Relaxed structures: P-3m1 BaMg2Bi2(10-11) on P63/mmc Na3P(10-11)

1 cell of BaMg2Bi2(10-11) on 1 of Na3P(10-11), with [1-210] along [1-210]; the film is strained by +4.9% and +0.8% in the plane and −1.1% along its normal. The learned potential PET-MAD placed the film on the substrate, for up to three pairs of terminations. DFT then relaxed up to 6 Å on each side of the interface, with the rest of the substrate held and the rest of the film rigid, and the same atoms of each slab alone.

The interface (6 Ba, 12 Bi, 12 Mg, 36 Na and 12 P atoms), relaxed in r2SCAN+rVV10:
78
Lattice="4.8991 0 0 -2.4495 9.7104 0 0 0 57.6" pbc="T T F"
Na 2.457 4.201 7.23
Na -0.001 6.991 7.366
Na 0 0.282 7.512
P 2.448 1.697 8.375
P 2.449 6.852 8.736
Na -0.001 2.505 9.454
Na 0.007 8.966 9.63
Na 2.446 4.316 10.234
Na -0.003 6.175 10.602
Na 2.447 1.69 11.404
Na 2.45 8.136 11.362
P -0.001 3.682 12.047
P 0 8.806 12.638
Na 0 1.037 13.267
Na 2.45 4.26 13.274
Na 0 6.201 13.903
Na 2.45 8.101 14.553
Na 2.45 0.331 15.182
Na 0 3.554 15.189
P 2.45 5.495 15.818
P 0 0.949 16.454
Na 2.45 2.89 17.084
Na 0 6.113 17.09
Na 2.45 8.055 17.72
Na 2.45 0.244 18.369
Na 0 2.185 18.998
Na 2.45 5.408 19.005
P 0 7.349 19.634
P 2.45 2.803 20.27
Na 0 4.744 20.9
Na 2.45 7.967 20.907
Na 2.45 0.198 21.536
Na 0 2.098 22.185
Na 2.45 4.039 22.815
Na 0 7.262 22.821
P 2.45 9.203 23.451
P -0.002 4.63 24.085
Na 2.45 0.098 24.746
Na 2.444 6.627 24.734
Na -0.005 2.076 25.458
Na 2.444 3.908 25.754
Na 2.463 9.098 26.583
Na -0.007 5.748 26.775
P 2.444 1.363 27.317
P 2.443 6.57 27.689
Na 2.431 3.886 28.619
Na 0.004 8.311 28.674
Na -0.008 1.432 28.768
Mg 2.449 6.373 30.168
Bi -0.004 4.624 30.999
Ba 2.446 1.922 31.55
Bi 2.446 8.989 31.509
Mg -0.002 7.393 32.387
Mg -0.005 4.164 33.944
Bi 2.445 2.638 34.868
Ba 2.446 9.585 35.069
Bi -0.003 6.874 35.308
Mg 2.446 5.334 36.112
Mg 2.447 2.154 37.74
Bi -0.003 0.615 38.542
Ba -0.004 7.597 38.779
Bi 2.447 4.868 39.016
Mg -0.004 3.327 39.82
Mg -0.002 0.147 41.448
Bi -0.003 8.319 42.25
Ba 2.446 5.59 42.487
Bi -0.003 2.861 42.724
Mg 2.446 1.321 43.528
Mg -0.002 7.851 45.156
Bi 2.447 6.312 45.958
Ba -0.004 3.584 46.195
Bi 2.447 0.829 46.454
Mg 2.449 8.983 47.288
Mg 2.454 5.66 48.831
Bi 0.003 4.247 49.749
Ba 2.454 1.541 49.911
Bi 2.455 8.518 50.193
Mg 0.003 7.026 50.398

The slab of P63/mmc Na3P(10-11) alone (36 Na and 12 P atoms), relaxed in r2SCAN+rVV10:
48
Lattice="4.8991 0 0 -2.4495 9.7104 0 0 0 35.84" pbc="T T F"
Na 2.457 4.201 7.104
Na -0.001 6.991 7.241
Na 0 0.282 7.387
P 2.448 1.697 8.25
P 2.449 6.852 8.611
Na -0.001 2.505 9.329
Na 0.007 8.966 9.505
Na 2.446 4.316 10.109
Na -0.003 6.175 10.477
Na 2.45 8.136 11.237
Na 2.447 1.69 11.279
P -0.001 3.682 11.922
P 0 8.806 12.513
Na 0 1.037 13.142
Na 2.45 4.26 13.149
Na 0 6.201 13.778
Na 2.45 8.101 14.428
Na 2.45 0.331 15.057
Na 0 3.554 15.064
P 2.45 5.495 15.693
P 0 0.949 16.329
Na 2.45 2.89 16.958
Na 0 6.113 16.965
Na 2.45 8.055 17.595
Na 2.45 0.244 18.244
Na 0 2.185 18.873
Na 2.45 5.408 18.88
P 0 7.349 19.509
P 2.45 2.803 20.145
Na 0 4.744 20.775
Na 2.45 7.967 20.781
Na 2.45 0.198 21.411
Na 0 2.098 22.06
Na 2.45 4.039 22.69
Na 0 7.262 22.696
P 2.45 9.203 23.326
P -0.001 4.621 23.931
Na 2.449 0.177 24.61
Na 2.45 6.607 24.577
Na -0.001 2.135 25.387
Na 2.449 3.974 25.748
Na 2.45 9.036 26.374
Na 0 5.788 26.533
P 2.45 1.427 27.252
P 2.448 6.581 27.604
Na 0 8.019 28.455
Na 0 1.317 28.619
Na 2.45 4.081 28.739

The strained slab of P-3m1 BaMg2Bi2(10-11) alone (6 Ba, 12 Bi and 12 Mg atoms), relaxed in r2SCAN+rVV10:
30
Lattice="4.8991 0 0 -2.4495 9.7104 0 0 0 33.6" pbc="T T F"
Mg 2.444 6.142 7.029
Bi -0.005 4.644 7.228
Ba 2.444 1.937 7.542
Bi 2.444 8.951 7.657
Mg -0.005 7.521 8.615
Mg -0.009 4.175 10.159
Bi 2.44 2.63 10.981
Ba 2.441 9.587 11.223
Bi -0.01 6.875 11.483
Mg 2.439 5.334 12.287
Mg 2.44 2.154 13.915
Bi -0.01 0.615 14.717
Ba -0.011 7.597 14.954
Bi 2.44 4.868 15.191
Mg -0.011 3.328 15.995
Mg -0.009 0.148 17.623
Bi -0.01 8.319 18.425
Ba 2.439 5.591 18.662
Bi -0.01 2.862 18.899
Mg 2.439 1.321 19.703
Mg -0.009 7.852 21.331
Bi 2.44 6.313 22.133
Ba -0.011 3.584 22.37
Bi 2.44 0.83 22.629
Mg 2.442 8.983 23.463
Mg 2.446 5.661 25.006
Bi -0.004 4.247 25.924
Ba 2.447 1.542 26.086
Bi 2.448 8.519 26.368
Mg -0.004 7.027 26.573

The interface (6 Ba, 12 Bi, 12 Mg, 36 Na and 12 P atoms), relaxed in r2SCAN+rVV10:
78
Lattice="4.8991 0 0 -2.4495 9.7104 0 0 0 57.6" pbc="T T F"
Na -0.003 2.688 7.112
Na -0.004 6.538 7.792
Na 2.453 9.406 7.75
P 2.446 1.66 8.361
P 2.447 6.959 9.145
Na 2.447 4.211 9.827
Na 0.005 8.898 9.864
Na -0.001 1.968 9.975
Na -0.002 6.077 10.98
Na 2.45 8.084 11.711
Na 2.449 1.813 11.808
P -0.001 3.562 12.31
P 0 8.806 12.911
Na 0 1.037 13.54
Na 2.45 4.26 13.547
Na 0 6.201 14.176
Na 2.45 8.101 14.826
Na 2.45 0.331 15.455
Na 0 3.554 15.462
P 2.45 5.495 16.091
P 0 0.949 16.727
Na 2.45 2.89 17.357
Na 0 6.113 17.363
Na 2.45 8.055 17.992
Na 2.45 0.244 18.642
Na 0 2.185 19.271
Na 2.45 5.408 19.278
P 0 7.349 19.907
P 2.45 2.803 20.543
Na 0 4.744 21.173
Na 2.45 7.967 21.18
Na 2.45 0.198 21.809
Na 0 2.098 22.458
Na 2.45 4.039 23.088
Na 0 7.262 23.094
P 2.45 9.203 23.724
P 0 4.683 24.343
Na 2.452 6.497 24.803
Na 2.451 0.445 24.916
Na 0.006 2.307 26.042
Na 0.002 6.626 26.39
Na 2.454 4.111 26.56
Na 2.449 9.137 26.625
P 2.454 1.393 27.606
P 2.45 6.665 27.971
Na 0.002 5.004 28.668
Na -0.002 8.352 28.755
Na 0 0.682 29.283
Mg 2.451 2.284 30.117
Bi 0.003 3.568 31.238
Ba 2.451 6.42 31.325
Bi 0.001 9.197 31.672
Mg 0.002 0.923 32.592
Mg 0.005 4.149 34.149
Bi 2.454 5.677 34.897
Ba 0.004 8.401 35.158
Bi 0.004 1.431 35.43
Mg 2.452 2.971 36.234
Mg 2.454 6.152 37.862
Bi 0.004 7.691 38.664
Ba 0.003 0.708 38.901
Bi 2.454 3.438 39.138
Mg 0.003 4.978 39.942
Mg 0.004 8.158 41.57
Bi -2.446 9.697 42.372
Ba 2.453 2.715 42.609
Bi 0.004 5.444 42.846
Mg 2.452 6.984 43.65
Mg 0.004 0.454 45.278
Bi 2.454 1.993 46.08
Ba 0.003 4.721 46.317
Bi 2.454 7.476 46.576
Mg 0.006 9.033 47.41
Mg 2.46 2.645 48.953
Bi 0.01 4.058 49.871
Ba 2.461 6.764 50.033
Bi 0.013 9.497 50.315
Mg 0.01 1.279 50.52

The slab of P63/mmc Na3P(10-11) alone (36 Na and 12 P atoms), relaxed in r2SCAN+rVV10:
48
Lattice="4.8991 0 0 -2.4495 9.7104 0 0 0 35.84" pbc="T T F"
Na -0.003 2.688 6.727
Na -0.004 6.538 7.406
Na 2.453 9.406 7.365
P 2.446 1.66 7.976
P 2.447 6.959 8.759
Na 2.447 4.211 9.441
Na 0.005 8.898 9.478
Na -0.001 1.968 9.589
Na -0.002 6.077 10.594
Na 2.45 8.084 11.325
Na 2.449 1.813 11.422
P -0.001 3.562 11.924
P 0 8.806 12.525
Na 0 1.037 13.155
Na 2.45 4.26 13.161
Na 0 6.201 13.79
Na 2.45 8.101 14.44
Na 2.45 0.331 15.069
Na 0 3.554 15.076
P 2.45 5.495 15.705
P 0 0.949 16.341
Na 2.45 2.89 16.971
Na 0 6.113 16.977
Na 2.45 8.055 17.607
Na 2.45 0.244 18.256
Na 0 2.185 18.886
Na 2.45 5.408 18.892
P 0 7.349 19.522
P 2.45 2.803 20.158
Na 0 4.744 20.787
Na 2.45 7.967 20.794
Na 2.45 0.198 21.423
Na 0 2.098 22.073
Na 2.45 4.039 22.702
Na 0 7.262 22.709
P 2.45 9.203 23.338
P -0.001 4.727 23.954
Na 2.45 0.253 24.539
Na 2.449 6.484 24.456
Na 0 2.227 25.311
Na -0.001 6.319 26.285
Na 2.45 9.108 26.388
Na 2.448 4.078 26.468
P 2.45 1.326 27.127
P 2.447 6.652 27.889
Na 0 1.724 28.482
Na 0.003 8.589 28.482
Na -0.002 5.605 29.146
